Relaxed structures: P21212 Pd7Se4(010) on Fm-3m CaS(100)

3 cells of Pd7Se4(010) on 7 of CaS(100), with [10-1] along [01-3]; the film is strained by +4.7% and −3.1% in the plane and −1.6% along its normal. The learned potential PET-MAD placed the film on the substrate, for up to three pairs of terminations. DFT then relaxed up to 6 Å on each side of the interface, with the rest of the substrate held and the rest of the film rigid, and the same atoms of each slab alone.

The interface (49 Ca, 63 Pd, 49 S and 36 Se atoms), relaxed in r2SCAN+rVV10:
197
Lattice="4.0193 8.0386 0 -12.0579 4.0193 0 0 0 46.08" pbc="T T F"
S -6.026 2.008 6.505
S -2.006 2.008 6.505
S -10.045 6.027 6.505
S -6.026 6.027 6.505
S -2.007 6.027 6.505
S 2.013 6.027 6.505
S -6.026 10.046 6.505
Ca -8.035 4.017 6.587
Ca -4.016 4.017 6.587
Ca 0.003 4.017 6.587
Ca -8.035 8.036 6.587
Ca -4.016 8.036 6.587
Ca 0.003 8.036 6.587
Ca -8.035 12.055 6.587
Ca -6.027 2.009 9.345
Ca -2.007 2.009 9.345
Ca -10.046 6.028 9.345
Ca -6.027 6.028 9.345
Ca -2.007 6.028 9.345
Ca 2.012 6.028 9.345
Ca -6.027 10.047 9.345
S 0 -0.001 9.38
S -8.038 4.019 9.38
S -4.019 4.019 9.38
S 0.001 4.019 9.38
S -8.038 8.038 9.38
S -4.019 8.038 9.38
S 0.001 8.038 9.38
Ca 0 0 12.203
S -6.029 2.01 12.203
S -2.01 2.01 12.203
Ca -8.039 4.019 12.203
Ca -4.019 4.019 12.203
Ca 0 4.019 12.203
S -10.048 6.029 12.203
S -6.029 6.029 12.203
S -2.01 6.029 12.203
S 2.01 6.029 12.203
Ca -8.039 8.039 12.203
Ca -4.019 8.039 12.203
Ca 0 8.039 12.203
S -6.029 10.048 12.203
S 0 0 15.045
Ca -6.029 2.01 15.045
Ca -2.01 2.01 15.045
S -8.039 4.019 15.045
S -4.019 4.019 15.045
S 0 4.019 15.045
Ca -10.048 6.029 15.045
Ca -6.029 6.029 15.045
Ca -2.01 6.029 15.045
Ca 2.01 6.029 15.045
S -8.039 8.039 15.045
S -4.019 8.039 15.045
S 0 8.039 15.045
Ca -6.029 10.048 15.045
Ca 0 0 17.887
S -6.029 2.01 17.887
S -2.01 2.01 17.887
Ca -8.039 4.019 17.887
Ca -4.019 4.019 17.887
Ca 0 4.019 17.887
S -10.048 6.029 17.887
S -6.029 6.029 17.887
S -2.01 6.029 17.887
S 2.01 6.029 17.887
Ca -8.039 8.039 17.887
Ca -4.019 8.039 17.887
Ca 0 8.039 17.887
S -6.029 10.048 17.887
S -8.031 4.021 20.628
S -12.042 4.036 20.727
S -4.029 3.992 20.747
Ca -6.025 6.042 20.711
Ca -2.023 6.014 20.699
Ca 1.997 6.04 20.725
Ca -10.032 6.054 20.739
S -4.026 8.034 20.728
S -8.039 8.067 20.717
Ca -2.006 10.018 20.698
Ca -6.023 10.052 20.681
Ca -2.006 1.999 20.762
S 0.004 4.008 20.782
S -0.004 8.034 20.761
Ca -7.974 3.956 23.327
S -2.042 5.998 23.44
S -6.109 6.042 23.513
S 2.048 6.067 23.523
Ca -8.001 8.143 23.547
S -2.057 10.023 23.519
S -5.967 10.098 23.484
S -1.96 1.977 23.648
Ca -11.98 4.028 23.552
Ca -4.065 3.991 23.619
S -9.951 6.048 23.634
Ca -4.08 8.022 23.617
Ca 0.017 4.017 23.698
Ca -0.04 8.027 23.667
Pd -8.238 5.839 25.402
Pd -2.868 5.943 25.639
Pd 1.322 6.067 25.831
Pd -5.338 11.02 25.818
Pd -1.835 0.845 25.91
Pd -2.638 9.974 25.891
Se -4.101 1.723 26.455
Se -11.578 4.074 26.527
Pd -4.418 4.055 26.727
Se -0.847 6.745 26.716
Se -6.396 8.872 26.651
Pd -1.791 3.469 26.783
Se 0.766 3.8 26.795
Se -6.359 5.444 26.846
Pd -8.795 8.335 26.798
Pd -4.684 7.252 27.407
Pd -10.006 5.712 27.466
Pd -7.921 3.889 27.966
Pd 2.98 6.885 27.993
Se -3.34 9.233 28.108
Pd -2.421 5.755 28.296
Pd 0.373 8.166 28.29
Se -1.602 1.966 28.891
Pd -5.547 2.714 28.922
Se -8.448 7.067 28.939
Pd -7.088 9.21 29
Pd -0.236 4.088 29.075
Pd -6.355 5.915 29.38
Pd -11.615 4.733 29.45
Se -4.217 4.718 29.543
Se 1.149 6.142 29.497
Se -5.661 11.259 29.55
Pd -2.01 8.039 29.797
Pd -4.809 8.336 30.302
Pd -3.48 1.777 30.473
Pd -10.236 7.018 30.486
Pd -7.6 2.862 30.902
Pd -2.241 4.202 30.902
Pd -8.94 9.561 30.902
Pd -9.83 4.535 31.726
Se -7.079 5.193 31.694
Pd -4.471 5.875 31.726
Se -1.72 6.533 31.694
Pd 0.888 7.215 31.726
Se 3.639 7.873 31.694
Se -5.481 2.051 31.829
Se -0.122 3.391 31.829
Se -6.821 8.75 31.829
Pd -1.774 1.663 32.616
Pd -8.473 7.022 32.616
Pd -3.114 8.361 32.616
Pd -3.869 3.418 33.09
Pd 1.49 4.758 33.09
Pd -5.208 10.117 33.09
Pd -6.104 4.911 34.007
Se -10.063 5.661 33.976
Pd -0.745 6.25 34.007
Se -4.704 7.001 33.976
Se 0.655 8.341 33.976
Pd -7.444 11.609 34.007
Pd -0.059 2.892 34.482
Pd -6.757 8.251 34.482
Pd -1.398 9.591 34.482
Se -7.498 2.919 34.562
Se -2.139 4.259 34.562
Se -8.838 9.618 34.562
Pd -1.492 0.59 35.491
Pd -8.191 5.949 35.491
Pd -2.832 7.288 35.491
Pd -9.485 3.428 35.94
Pd -4.125 4.768 35.94
Pd 1.234 6.108 35.94
Se -4.614 2.428 36.744
Se 0.746 3.768 36.744
Se -5.953 9.127 36.744
Pd -1.862 3.092 36.778
Pd -8.561 8.451 36.778
Pd -3.202 9.791 36.778
Se -11.612 4.23 36.891
Se -6.253 5.569 36.891
Se -0.894 6.909 36.891
Pd -9.897 6.002 37.677
Pd -4.538 7.342 37.677
Pd 0.821 8.681 37.677
Pd -7.923 4.152 38.121
Pd -2.564 5.492 38.121
Pd 2.795 6.832 38.121
Pd -5.607 2.747 38.944
Pd -0.248 4.087 38.944
Pd -6.947 9.446 38.944
Se -1.654 2.033 39.069
Se -8.353 7.392 39.069
Se -2.993 8.732 39.069
Pd -11.679 4.735 39.323
Pd -6.32 6.075 39.323
Pd -0.961 7.414 39.323
Se -9.67 3.364 39.613
Se -4.311 4.704 39.613
Se 1.048 6.044 39.613

The strained slab of P21212 Pd7Se4(010) alone (63 Pd and 36 Se atoms), relaxed in r2SCAN+rVV10:
99
Lattice="4.0193 8.0386 0 -12.0579 4.0193 0 0 0 28" pbc="T T F"
Pd -8.793 3.831 6.885
Pd -2.987 5.65 7.04
Se -3.003 1.758 7.383
Se 0.714 3.394 7.417
Se -6.505 4.321 7.489
Se -1.354 7.382 7.609
Se -7.168 11.469 7.615
Se -6.967 8.042 8.008
Pd -4.352 3.515 8.231
Pd -1.612 3.688 8.21
Pd 0.366 5.733 8.24
Pd -0.831 1.135 8.332
Pd -5.255 6.303 8.399
Pd -2.401 9.62 8.464
Pd -5.414 9.867 8.564
Pd -10.155 5.411 8.689
Pd -9.516 8.15 8.854
Pd 0.301 8.353 9.345
Pd 3.214 6.711 9.399
Pd -7.851 3.901 9.489
Pd -2.296 6.094 9.588
Se -3.897 8.113 9.608
Se -8.578 6.484 10.355
Pd -7.248 8.623 10.375
Se -1.421 2.204 10.506
Pd -5.447 2.935 10.602
Pd -0.087 4.351 10.578
Se 1.213 6.418 10.806
Pd -11.613 4.687 10.909
Se -4.027 4.869 10.912
Pd -6.275 5.853 10.86
Se -5.627 11.178 11.041
Pd -2.002 8.344 11.316
Pd -3.433 1.655 11.832
Pd -4.883 8.319 11.823
Pd -10.244 6.922 11.944
Pd -7.576 2.843 12.346
Pd -2.217 4.183 12.346
Pd -8.916 9.542 12.346
Se -7.056 5.174 13.137
Se -1.696 6.514 13.137
Se 3.663 7.854 13.137
Pd -9.806 4.516 13.17
Pd -4.447 5.855 13.17
Pd 0.912 7.195 13.17
Se -5.458 2.032 13.273
Se -0.099 3.372 13.273
Se -6.798 8.731 13.273
Pd -1.75 1.643 14.059
Pd -8.449 7.002 14.059
Pd -3.09 8.342 14.059
Pd -3.845 3.399 14.533
Pd 1.514 4.739 14.533
Pd -5.185 10.098 14.533
Se -10.039 5.642 15.419
Se -4.68 6.982 15.419
Se 0.679 8.321 15.419
Pd -6.081 4.891 15.45
Pd -0.721 6.231 15.45
Pd -7.42 11.59 15.45
Pd -0.035 2.872 15.925
Pd -6.734 8.231 15.925
Pd -1.375 9.571 15.925
Se -7.474 2.9 16.005
Se -2.115 4.24 16.005
Se -8.814 9.599 16.005
Pd -1.468 0.57 16.935
Pd -8.167 5.929 16.935
Pd -2.808 7.269 16.935
Pd -9.461 3.409 17.383
Pd -4.102 4.749 17.383
Pd 1.257 6.089 17.383
Se -4.59 2.409 18.188
Pd -1.838 3.073 18.221
Se 0.769 3.748 18.188
Pd -8.537 8.432 18.221
Se -5.93 9.108 18.188
Pd -3.178 9.772 18.221
Se -11.589 4.21 18.335
Se -6.23 5.55 18.335
Se -0.871 6.89 18.335
Pd -9.873 5.983 19.121
Pd -4.514 7.322 19.121
Pd 0.845 8.662 19.121
Pd -7.9 4.133 19.564
Pd -2.541 5.473 19.564
Pd 2.818 6.813 19.564
Pd -5.584 2.728 20.387
Pd -0.225 4.068 20.387
Pd -6.924 9.427 20.387
Se -1.63 2.014 20.513
Se -8.329 7.373 20.513
Se -2.97 8.713 20.513
Pd -11.656 4.716 20.766
Pd -6.296 6.055 20.766
Pd -0.938 7.395 20.766
Se -9.646 3.345 21.056
Se -4.287 4.685 21.056
Se 1.072 6.024 21.056

The interface (49 Ca, 63 Pd, 49 S and 36 Se atoms), relaxed in r2SCAN+rVV10:
197
Lattice="4.0193 8.0386 0 -12.0579 4.0193 0 0 0 48" pbc="T T F"
S -6.026 2.008 7.302
S -2.006 2.008 7.302
S -10.045 6.027 7.302
S -6.026 6.027 7.302
S -2.007 6.027 7.302
S 2.013 6.027 7.302
S -6.026 10.046 7.302
Ca -8.035 4.017 7.384
Ca -4.016 4.017 7.384
Ca 0.003 4.017 7.384
Ca -8.035 8.036 7.384
Ca -4.016 8.036 7.384
Ca 0.003 8.036 7.384
Ca -8.035 12.055 7.384
Ca -6.027 2.009 10.142
Ca -2.007 2.009 10.142
Ca -10.046 6.028 10.142
Ca -6.027 6.028 10.142
Ca -2.007 6.028 10.142
Ca 2.012 6.028 10.142
Ca -6.027 10.047 10.142
S 0 -0.001 10.177
S -8.038 4.019 10.177
S -4.019 4.019 10.177
S 0.001 4.019 10.177
S -8.038 8.038 10.177
S -4.019 8.038 10.177
S 0.001 8.038 10.177
Ca 0 0 13
S -6.029 2.01 13
S -2.01 2.01 13
Ca -8.039 4.019 13
Ca -4.019 4.019 13
Ca 0 4.019 13
S -10.048 6.029 13
S -6.029 6.029 13
S -2.01 6.029 13
S 2.01 6.029 13
Ca -8.039 8.039 13
Ca -4.019 8.039 13
Ca 0 8.039 13
S -6.029 10.048 13
S 0 0 15.842
Ca -6.029 2.01 15.842
Ca -2.01 2.01 15.842
S -8.039 4.019 15.842
S -4.019 4.019 15.842
S 0 4.019 15.842
Ca -10.048 6.029 15.842
Ca -6.029 6.029 15.842
Ca -2.01 6.029 15.842
Ca 2.01 6.029 15.842
S -8.039 8.039 15.842
S -4.019 8.039 15.842
S 0 8.039 15.842
Ca -6.029 10.048 15.842
Ca 0 0 18.684
S -6.029 2.01 18.684
S -2.01 2.01 18.684
Ca -8.039 4.019 18.684
Ca -4.019 4.019 18.684
Ca 0 4.019 18.684
S -10.048 6.029 18.684
S -6.029 6.029 18.684
S -2.01 6.029 18.684
S 2.01 6.029 18.684
Ca -8.039 8.039 18.684
Ca -4.019 8.039 18.684
Ca 0 8.039 18.684
S -6.029 10.048 18.684
Ca -6.012 2.035 21.518
Ca -2.029 1.977 21.473
S -4.031 4.043 21.464
S 0.007 3.988 21.451
Ca -6.007 6.045 21.55
Ca 1.972 6.021 21.527
Ca -2.013 6.052 21.47
S -8.056 8.019 21.529
S -0.014 8.037 21.497
S -8.036 4.046 21.573
Ca -10.081 5.992 21.552
S -4.031 8.085 21.552
Ca -6.032 10.059 21.553
S -8.047 12.011 21.575
S -2.081 1.923 24.175
Ca -0.145 3.965 24.203
S -1.978 6.077 24.169
Ca -3.886 4.082 24.265
Ca -8.123 8.018 24.302
S -5.954 2.193 24.363
Ca -8.015 4.081 24.438
S 1.877 5.892 24.441
Ca -3.956 8.047 24.418
Ca -0.036 8.033 24.384
S -6.035 10.069 24.428
S -10.129 5.987 24.536
S -5.942 6.069 24.509
Ca 3.911 8.025 24.499
Pd -5.159 2.598 26.73
Pd 0.976 5.303 26.814
Se -0.546 3.092 26.911
Se -2.284 8.51 26.914
Pd -6.066 9.993 26.894
Se -7.38 7.915 26.985
Se -3.616 4.703 27.115
Pd -10.642 5.656 27.117
Pd -5.649 6.177 27.099
Se -8.765 4.024 27.258
Se 2.254 7.348 27.262
Pd -0.083 7.967 27.686
Pd -2.728 2.46 28.2
Pd -9.304 7.893 28.384
Pd -4.049 8.926 28.399
Pd -1.353 4.877 28.5
Pd -6.84 3.506 28.708
Pd -8.063 10.423 28.702
Se -11.427 4.735 29.393
Pd -8.957 5.281 29.532
Se -6.232 5.829 29.479
Pd -3.667 6.427 29.499
Se -4.7 2.691 29.597
Se 0.734 4.257 29.631
Pd 1.899 8.127 29.579
Se -1.186 7.033 29.651
Se -6.019 9.508 29.669
Pd -0.841 2.448 30.428
Pd -7.569 7.726 30.489
Pd -2.3 9.072 30.486
Pd -3.025 4.089 30.847
Pd -8.417 2.834 30.907
Pd 2.332 5.564 30.875
Se -2.516 1.043 31.784
Pd -10.615 4.311 31.815
Pd -5.256 5.651 31.815
Se -9.214 6.402 31.784
Pd 0.104 6.991 31.815
Se -3.856 7.741 31.784
Pd -4.569 2.292 32.29
Pd 0.79 3.632 32.29
Pd -5.909 8.991 32.29
Se -6.649 3.66 32.37
Se -1.29 5 32.37
Se -7.989 10.358 32.37
Pd -0.653 1.281 33.303
Pd -7.352 6.64 33.303
Pd -1.993 7.98 33.303
Pd -8.632 4.144 33.773
Pd -3.272 5.483 33.773
Pd 2.087 6.823 33.773
Pd -6.408 2.468 34.603
Se -3.797 3.15 34.57
Pd -1.049 3.808 34.603
Se 1.563 4.49 34.57
Pd -7.748 9.167 34.603
Se -5.136 9.849 34.57
Se -10.754 4.949 34.702
Se -5.395 6.289 34.702
Se -0.036 7.629 34.702
Pd -2.407 1.319 35.492
Pd -9.106 6.678 35.492
Pd -3.747 8.018 35.492
Pd -7.029 4.898 35.93
Pd -1.67 6.238 35.93
Pd 3.689 7.577 35.93
Se -0.813 2.665 36.824
Pd -4.816 3.449 36.776
Pd 0.543 4.789 36.776
Se -7.512 8.024 36.824
Se -2.153 9.364 36.824
Pd -6.155 10.148 36.776
Pd -10.806 5.367 37.383
Pd -5.447 6.706 37.383
Pd -0.088 8.046 37.383
Se -8.644 3.985 37.469
Se -3.285 5.325 37.469
Se 2.074 6.664 37.469
Pd -2.74 2.724 38.34
Pd -9.438 8.083 38.34
Pd -4.079 9.422 38.34
Pd -6.438 3.908 38.86
Pd -1.079 5.248 38.86
Pd -7.778 10.607 38.86
Pd -8.657 5.639 39.331
Pd -3.298 6.979 39.331
Pd 2.061 8.319 39.331
Se -11.509 4.883 39.717
Se -6.15 6.223 39.717
Se -0.791 7.563 39.717
Se -4.483 3.001 40.04
Se 0.876 4.34 40.04
Se -5.823 9.699 40.04
Pd -0.912 2.696 40.277
Pd -7.611 8.055 40.277
Pd -2.252 9.395 40.277
Pd -8.227 3.245 40.722
Pd -2.869 4.585 40.722
Pd 2.491 5.924 40.722

The strained slab of P21212 Pd7Se4(010) alone (63 Pd and 36 Se atoms), relaxed in r2SCAN+rVV10:
99
Lattice="4.0193 8.0386 0 -12.0579 4.0193 0 0 0 28" pbc="T T F"
Se -0.736 2.755 7.003
Se -7.436 8.109 7.004
Se -2.077 9.449 7.006
Pd -4.765 3.472 7.312
Pd 0.595 4.816 7.311
Pd -6.105 10.169 7.311
Se -8.798 4.174 7.54
Se -3.437 5.515 7.54
Se 1.924 6.857 7.542
Pd -10.847 5.52 7.694
Pd -5.488 6.856 7.695
Pd -0.131 8.193 7.699
Pd -2.604 2.439 8.544
Pd -9.303 7.801 8.546
Pd -3.944 9.139 8.547
Pd -6.855 3.597 8.975
Pd -1.496 4.934 8.974
Pd -8.193 10.296 8.976
Se -11.685 4.563 9.781
Pd -8.976 5.286 9.846
Se -6.329 5.9 9.781
Pd -3.611 6.627 9.846
Se -0.975 7.238 9.783
Pd 1.748 7.968 9.847
Se -4.652 2.821 9.887
Se 0.707 4.162 9.888
Se -5.992 9.519 9.889
Pd -0.925 2.429 10.732
Pd -7.625 7.787 10.732
Pd -2.266 9.129 10.733
Pd -8.419 2.848 11.157
Pd -3.06 4.187 11.157
Pd 2.299 5.528 11.157
Se -2.544 1.08 12.046
Se -9.243 6.439 12.046
Se -3.884 7.779 12.046
Pd -10.643 4.349 12.078
Pd -5.284 5.689 12.078
Pd 0.075 7.028 12.078
Pd -4.597 2.33 12.553
Se -6.678 3.697 12.632
Pd 0.762 3.67 12.553
Se -1.318 5.037 12.632
Pd -5.937 9.029 12.553
Se -8.017 10.396 12.632
Pd -0.681 1.318 13.565
Pd -7.38 6.677 13.565
Pd -2.021 8.017 13.565
Pd -8.66 4.181 14.035
Pd -3.301 5.521 14.035
Pd 2.058 6.861 14.035
Se -3.825 3.188 14.832
Se 1.534 4.527 14.832
Se -5.164 9.886 14.832
Pd -6.436 2.505 14.865
Pd -1.077 3.845 14.865
Pd -7.776 9.204 14.865
Se -10.782 4.987 14.964
Se -5.423 6.326 14.964
Se -0.064 7.666 14.964
Pd -2.435 1.356 15.754
Pd -9.134 6.715 15.754
Pd -3.775 8.055 15.754
Pd -7.057 4.935 16.192
Pd -1.698 6.275 16.192
Pd 3.661 7.615 16.192
Pd -4.844 3.487 17.038
Pd 0.515 4.826 17.038
Pd -6.184 10.185 17.038
Se -0.842 2.703 17.087
Se -7.541 8.062 17.087
Se -2.181 9.401 17.087
Pd -10.834 5.404 17.645
Pd -5.475 6.744 17.645
Pd -0.116 8.084 17.645
Se -8.672 4.022 17.731
Se -3.313 5.362 17.731
Se 2.046 6.702 17.731
Pd -2.768 2.761 18.603
Pd -9.466 8.12 18.603
Pd -4.107 9.46 18.603
Pd -6.466 3.945 19.122
Pd -1.107 5.285 19.122
Pd -7.806 10.644 19.122
Pd -8.685 5.677 19.594
Pd -3.326 7.016 19.594
Pd 2.033 8.356 19.594
Se -11.537 4.921 19.979
Se -6.178 6.26 19.979
Se -0.819 7.6 19.979
Se -4.512 3.038 20.303
Se 0.848 4.378 20.303
Se -5.851 9.737 20.303
Pd -0.94 2.733 20.539
Pd -7.639 8.092 20.539
Pd -2.28 9.432 20.539
Pd -8.256 3.282 20.985
Pd -2.897 4.622 20.985
Pd 2.462 5.962 20.985
